Relaxed structures from a DFT study of interstitial F at the Σ5 (210)[001] symmetric tilt grain boundary in CsCl-type RuAl

They can include metastable forms and reference structures, such as a clean host or a free molecule. Learned potentials proposed many of the starting structures, and made any amorphous part.

A slab (Al102FRu102, net moment 2.2 μB), relaxed in r2SCAN with the first 36 atoms held:
205
Lattice="8.9491 0 0 0 13.3405 0 0 0 34.93" pbc="T T F"
Al 1.495 3.651 14.6
Al 4.478 3.651 14.6
Al 7.461 3.651 14.6
Ru 0.003 8.196 14.879
Ru 2.986 8.196 14.879
Ru 5.969 8.196 14.879
Ru 0.003 1.522 14.97
Ru 2.986 1.522 14.97
Ru 5.969 1.522 14.97
Al 1.495 12.817 15.51
Al 4.478 12.817 15.51
Al 7.461 12.817 15.51
Ru 1.495 6.225 15.707
Ru 4.478 6.225 15.707
Ru 7.461 6.225 15.707
Ru 0.003 10.901 16.637
Ru 2.986 10.901 16.637
Ru 5.969 10.901 16.637
Al 1.495 8.833 16.731
Al 4.478 8.833 16.731
Al 7.461 8.833 16.731
Al 1.495 2.046 16.805
Al 4.478 2.046 16.805
Al 7.461 2.046 16.805
Ru 0.003 4.036 16.999
Ru 2.986 4.036 16.999
Ru 5.969 4.036 16.999
Al 1.495 5.83 18.106
Al 4.478 5.83 18.106
Al 7.461 5.83 18.106
Al 1.495 12.474 18.094
Al 4.478 12.474 18.094
Al 7.461 12.474 18.094
Ru 0.003 7.904 18.471
Ru 2.986 7.904 18.471
Ru 5.969 7.904 18.471
Al 1.495 0.699 6.54
Al 4.478 0.699 6.54
Al 7.461 0.699 6.54
Al 1.495 7.336 6.501
Al 4.478 7.336 6.501
Al 7.461 7.336 6.501
Ru 0.003 5.449 7.019
Ru 2.986 5.449 7.019
Ru 5.969 5.449 7.019
Ru 0.003 12.149 7.021
Ru 2.986 12.149 7.021
Ru 5.969 12.149 7.021
Al 1.495 3.527 7.737
Al 4.478 3.527 7.737
Al 7.461 3.527 7.737
Al 1.495 10.203 7.707
Al 4.478 10.204 7.707
Al 7.461 10.203 7.707
Ru 0.003 1.567 8.327
Ru 2.986 1.567 8.327
Ru 5.969 1.567 8.327
Ru 0.003 8.225 8.272
Ru 2.986 8.225 8.272
Ru 5.969 8.225 8.272
Al 1.495 6.177 9.002
Al 4.478 6.177 9.002
Al 7.461 6.177 9.002
Al 1.495 12.86 9.025
Al 4.478 12.86 9.025
Al 7.461 12.86 9.025
Ru 0.003 4.186 9.704
Ru 2.986 4.186 9.704
Ru 5.969 4.186 9.704
Ru 0.003 10.868 9.675
Ru 2.986 10.868 9.675
Ru 5.969 10.868 9.675
Al 1.495 8.878 10.322
Al 4.478 8.878 10.322
Al 7.461 8.878 10.322
Al 1.495 2.233 10.421
Al 4.478 2.233 10.421
Al 7.461 2.233 10.421
Ru 0.004 0.225 11
Ru 2.986 0.225 11
Ru 5.97 0.225 11
Ru 0.004 6.862 10.974
Ru 2.987 6.862 10.974
Ru 5.97 6.862 10.974
Al 1.495 4.878 11.65
Al 4.478 4.878 11.65
Al 7.461 4.878 11.65
Al 1.495 11.549 11.641
Al 4.478 11.549 11.641
Al 7.461 11.549 11.641
Ru 0.004 9.561 12.336
Ru 2.986 9.561 12.336
Ru 5.97 9.561 12.336
Ru 0.004 2.963 12.469
Ru 2.987 2.963 12.469
Ru 5.97 2.963 12.469
Al 1.495 7.555 12.891
Al 4.478 7.555 12.891
Al 7.461 7.555 12.891
Al 1.495 0.892 12.957
Al 4.478 0.892 12.957
Al 7.461 0.892 12.957
Ru 0.003 12.207 13.645
Ru 2.986 12.207 13.645
Ru 5.969 12.207 13.645
Ru 0.003 5.592 13.73
Ru 2.987 5.592 13.729
Ru 5.969 5.592 13.73
Al 1.495 10.282 14.361
Al 4.478 10.282 14.361
Al 7.461 10.282 14.361
Ru 0.003 1.187 18.533
Ru 2.986 1.188 18.534
Ru 5.969 1.188 18.534
Al 1.495 3.24 19.198
Al 4.478 3.239 19.2
Al 7.461 3.24 19.198
Al 4.478 9.865 19.249
Al 1.496 9.863 19.253
Al 7.46 9.864 19.251
Ru 0.004 5.191 19.945
Ru 2.987 5.191 19.943
Ru 5.969 5.191 19.943
Ru 0.004 11.813 19.916
Ru 2.986 11.815 19.917
Ru 5.97 11.815 19.917
Al 1.494 0.505 20.576
Al 4.478 0.506 20.577
Al 7.462 0.505 20.576
Al 1.496 7.207 20.569
Al 4.478 7.207 20.564
Al 7.46 7.206 20.568
Ru 0.004 2.506 21.191
Ru 2.985 2.507 21.191
Ru 5.971 2.507 21.191
Ru 0.002 9.167 21.224
Ru 2.991 9.168 21.225
Ru 5.967 9.168 21.225
Al 1.501 4.49 21.915
Al 4.478 4.487 21.913
Al 7.455 4.49 21.914
Al 1.494 11.143 21.943
Al 4.479 11.146 21.942
Al 7.462 11.144 21.943
Ru 0.002 6.513 22.586
Ru 2.995 6.513 22.583
Ru 5.963 6.512 22.583
Ru 2.984 13.147 22.562
Ru 5.972 13.147 22.562
Ru 0.004 13.15 22.568
Al 1.497 1.826 23.185
Al 4.479 1.826 23.177
Al 7.458 1.825 23.185
Al 1.504 8.499 23.207
Al 4.481 8.495 23.233
Al 7.45 8.497 23.216
Ru 0.001 3.821 23.874
Ru 2.997 3.822 23.892
Ru 5.961 3.823 23.894
Ru 0.004 10.452 23.939
Ru 2.986 10.455 23.937
Ru 5.971 10.455 23.939
Al 1.513 5.817 24.51
Al 7.441 5.82 24.518
Al 4.481 5.82 24.553
Al 1.498 12.468 24.569
Al 4.479 12.461 24.559
Al 7.459 12.467 24.567
Ru 0.002 1.123 25.171
Ru 3.004 1.121 25.17
Ru 5.956 1.12 25.172
Ru 0.012 7.801 25.322
Ru 2.975 7.796 25.357
Ru 5.973 7.792 25.368
Al 1.515 3.066 25.806
Al 7.436 3.075 25.813
Al 4.485 3.093 25.858
Al 4.477 9.845 25.919
Al 1.499 9.879 25.916
Al 7.46 9.865 25.917
Ru 0.01 5.072 26.466
Ru 2.956 5.112 26.546
Ru 5.996 5.14 26.573
Ru 0.001 11.915 26.662
Ru 3.01 11.896 26.654
Ru 5.954 11.89 26.656
Al 1.539 0.531 27.159
Al 7.417 0.534 27.165
Al 4.481 0.593 27.206
Ru 1.417 7.089 27.295
Ru 4.436 7.088 27.329
Ru 7.579 7.095 27.297
Ru 0.006 2.446 27.753
Ru 2.942 2.574 27.868
Ru 6.014 2.58 27.871
Ru 2.961 9.114 27.883
Ru 5.984 9.076 27.873
Ru 0.021 9.159 27.891
Al 4.47 4.457 28.43
Al 4.484 11.009 28.429
Al 7.441 11.046 28.422
Al 1.512 11.076 28.427
Al 1.389 4.485 28.468
Al 7.579 4.482 28.472
F 0.01 4.755 29.746

A slab (Al102FRu102, net moment 2 μB), relaxed in r2SCAN with the first 36 atoms held:
205
Lattice="8.9491 0 0 0 13.3405 0 0 0 34.93" pbc="T T F"
Al 1.495 3.651 14.6
Al 4.478 3.651 14.6
Al 7.461 3.651 14.6
Ru 0.003 8.196 14.879
Ru 2.986 8.196 14.879
Ru 5.969 8.196 14.879
Ru 0.003 1.522 14.97
Ru 2.986 1.522 14.97
Ru 5.969 1.522 14.97
Al 1.495 12.817 15.51
Al 4.478 12.817 15.51
Al 7.461 12.817 15.51
Ru 1.495 6.225 15.707
Ru 4.478 6.225 15.707
Ru 7.461 6.225 15.707
Ru 0.003 10.901 16.637
Ru 2.986 10.901 16.637
Ru 5.969 10.901 16.637
Al 1.495 8.833 16.731
Al 4.478 8.833 16.731
Al 7.461 8.833 16.731
Al 1.495 2.046 16.805
Al 4.478 2.046 16.805
Al 7.461 2.046 16.805
Ru 0.003 4.036 16.999
Ru 2.986 4.036 16.999
Ru 5.969 4.036 16.999
Al 1.495 5.83 18.106
Al 4.478 5.83 18.106
Al 7.461 5.83 18.106
Al 1.495 12.474 18.094
Al 4.478 12.474 18.094
Al 7.461 12.474 18.094
Ru 0.003 7.904 18.471
Ru 2.986 7.904 18.471
Ru 5.969 7.904 18.471
Al 1.495 0.699 6.54
Al 4.478 0.699 6.54
Al 7.461 0.699 6.54
Al 1.495 7.336 6.501
Al 4.478 7.336 6.501
Al 7.461 7.336 6.501
Ru 0.003 5.449 7.019
Ru 2.986 5.449 7.019
Ru 5.969 5.449 7.019
Ru 0.003 12.149 7.021
Ru 2.986 12.149 7.021
Ru 5.969 12.149 7.021
Al 1.495 3.527 7.738
Al 4.478 3.527 7.737
Al 7.461 3.527 7.737
Al 1.495 10.204 7.707
Al 4.478 10.204 7.707
Al 7.461 10.204 7.707
Ru 0.003 1.567 8.327
Ru 2.986 1.567 8.327
Ru 5.969 1.567 8.327
Ru 0.003 8.224 8.272
Ru 2.986 8.224 8.272
Ru 5.969 8.224 8.272
Al 1.495 6.177 9.002
Al 4.478 6.177 9.002
Al 7.461 6.177 9.002
Al 1.495 12.86 9.025
Al 4.478 12.86 9.025
Al 7.461 12.86 9.025
Ru 0.003 4.186 9.704
Ru 2.986 4.186 9.704
Ru 5.969 4.186 9.704
Ru 0.003 10.868 9.675
Ru 2.986 10.868 9.675
Ru 5.969 10.868 9.675
Al 1.495 8.877 10.322
Al 4.478 8.877 10.322
Al 7.461 8.877 10.322
Al 1.495 2.233 10.421
Al 4.478 2.233 10.421
Al 7.461 2.233 10.421
Ru 0.004 0.225 11
Ru 2.987 0.225 11
Ru 5.97 0.225 11
Ru 0.004 6.862 10.974
Ru 2.987 6.862 10.974
Ru 5.97 6.862 10.974
Al 1.495 4.878 11.65
Al 4.478 4.878 11.65
Al 7.461 4.878 11.65
Al 1.495 11.549 11.641
Al 4.478 11.549 11.641
Al 7.461 11.549 11.641
Ru 0.004 9.561 12.336
Ru 2.986 9.561 12.336
Ru 5.97 9.561 12.336
Ru 0.004 2.963 12.469
Ru 2.987 2.963 12.469
Ru 5.97 2.963 12.469
Al 1.495 7.555 12.891
Al 4.478 7.555 12.891
Al 7.461 7.555 12.891
Al 1.495 0.892 12.957
Al 4.478 0.892 12.957
Al 7.461 0.892 12.957
Ru 0.003 12.207 13.645
Ru 2.986 12.207 13.645
Ru 5.969 12.207 13.645
Ru 0.003 5.592 13.73
Ru 2.987 5.592 13.729
Ru 5.97 5.592 13.73
Al 1.495 10.282 14.361
Al 4.478 10.282 14.361
Al 7.461 10.282 14.361
Ru 0.003 1.187 18.534
Ru 2.986 1.187 18.534
Ru 5.969 1.187 18.534
Al 1.495 3.24 19.198
Al 4.477 3.24 19.198
Al 7.461 3.24 19.197
Al 1.495 9.863 19.255
Al 4.478 9.864 19.253
Al 7.46 9.864 19.253
Ru 0.004 5.19 19.944
Ru 2.986 5.19 19.944
Ru 5.97 5.19 19.943
Ru 0.004 11.814 19.918
Ru 2.987 11.814 19.918
Ru 5.97 11.814 19.917
Al 1.495 0.503 20.578
Al 4.479 0.502 20.579
Al 7.46 0.502 20.579
Al 1.495 7.21 20.563
Al 4.478 7.209 20.562
Al 7.461 7.209 20.562
Ru 0.003 2.505 21.189
Ru 2.987 2.505 21.189
Ru 5.969 2.506 21.188
Ru 0.001 9.168 21.228
Ru 2.989 9.168 21.228
Ru 5.97 9.168 21.229
Al 1.495 4.487 21.915
Al 4.479 4.487 21.915
Al 7.46 4.487 21.914
Al 1.495 11.145 21.942
Al 4.479 11.146 21.943
Al 7.46 11.146 21.943
Ru 0.002 6.516 22.576
Ru 2.988 6.516 22.576
Ru 5.97 6.515 22.574
Ru 0.004 13.147 22.568
Ru 2.986 13.147 22.568
Ru 5.969 13.146 22.57
Al 1.495 1.827 23.181
Al 4.481 1.826 23.182
Al 7.458 1.826 23.182
Al 1.495 8.498 23.216
Al 4.485 8.494 23.232
Al 7.455 8.493 23.233
Ru 0 3.82 23.886
Ru 2.989 3.82 23.886
Ru 5.969 3.822 23.889
Ru 0.004 10.452 23.935
Ru 2.986 10.452 23.934
Ru 5.97 10.456 23.939
Al 1.495 5.826 24.502
Al 4.482 5.831 24.512
Al 7.458 5.831 24.512
Al 1.495 12.467 24.574
Al 4.471 12.462 24.574
Al 7.468 12.462 24.574
Ru 0 1.121 25.168
Ru 2.991 1.121 25.169
Ru 5.97 1.117 25.175
Ru 0.019 7.8 25.363
Ru 2.973 7.8 25.362
Ru 5.97 7.786 25.388
Al 1.495 3.061 25.829
Al 4.491 3.073 25.839
Al 7.45 3.074 25.84
Al 1.496 9.898 25.918
Al 4.48 9.863 25.914
Al 7.46 9.862 25.914
Ru 0.009 5.105 26.474
Ru 2.981 5.104 26.473
Ru 5.97 5.14 26.504
Ru 5.971 11.901 26.648
Ru 0.014 11.897 26.678
Ru 2.979 11.898 26.678
Al 1.496 0.559 27.173
Al 4.473 0.555 27.182
Al 7.469 0.555 27.182
Ru 1.498 7.085 27.33
Ru 4.403 7.089 27.339
Ru 7.535 7.089 27.339
Ru 0.006 2.539 27.848
Ru 2.986 2.539 27.847
Ru 5.971 2.533 27.86
Ru 0.042 9.149 27.858
Ru 5.97 9.089 27.87
Ru 2.951 9.151 27.858
Al 1.496 4.473 28.372
Al 4.473 4.466 28.378
Al 7.467 4.466 28.379
Al 4.495 11.037 28.418
Al 7.447 11.035 28.417
Al 1.495 11.174 28.636
F 1.498 11.811 30.185
